Relaxed point defects in TaMo3Si8 (P4/mmm)

Each is one defect in a periodic cell, named by the atoms that it adds and removes. Nearby atoms may have rearranged, and its site needn't be the most stable one. Unless it was free, the lattice is the bulk crystal's, which may come from another functional.

One interstitial H atom (HMo12Si32Ta4), relaxed in r2SCAN with the lattice free:
49
Lattice="9.1196 0.0104 0.0007 0.0104 9.1196 0.0007 -4.554 4.5552 7.9034" pbc="T T T"
Si -0.004 2.267 1.309
Si 4.553 2.272 1.309
Si 2.276 4.549 1.309
Si 6.845 4.549 1.325
Si -0.002 6.829 1.311
Si 4.552 6.842 1.325
Si 2.281 9.112 1.309
Si 6.843 9.113 1.312
Si 2.271 2.267 2.639
Si 6.837 2.275 2.64
Si -0.002 4.544 2.641
Si 4.558 4.554 2.644
Si 2.278 6.834 2.64
Si 6.838 6.835 2.646
Si 0.006 9.111 2.64
Si 4.559 9.114 2.642
Mo 4.554 2.274 3.931
Mo 2.278 4.55 3.931
Mo 6.837 4.555 3.934
Mo -0.001 6.827 3.932
Mo 4.559 6.833 3.934
Mo 2.284 9.108 3.941
Mo 6.841 9.115 3.933
Mo 0.003 11.389 3.941
Si 0.003 4.571 5.217
Si 4.557 4.554 5.226
Si -2.28 6.825 5.224
Si 2.275 6.801 5.211
Si -0.019 9.087 5.207
Si 4.585 9.119 5.217
Si -2.304 11.381 5.211
Si 2.305 11.411 5.207
Si 2.369 8.993 6.523
Si -0.113 11.474 6.523
Si -2.289 4.553 6.561
Si 2.279 4.551 6.562
Si -0.003 6.826 6.561
Si 4.568 6.827 6.561
Si -2.28 9.103 6.561
Si 4.565 11.395 6.562
H 1.17 10.275 6.948
Mo -2.277 6.828 7.885
Mo 2.277 6.829 7.888
Ta 0.005 9.11 7.883
Ta 4.563 9.115 7.887
Mo -2.277 11.382 7.888
Mo 2.294 11.4 7.894
Ta 0.009 13.669 7.887
Ta 4.567 13.673 7.887
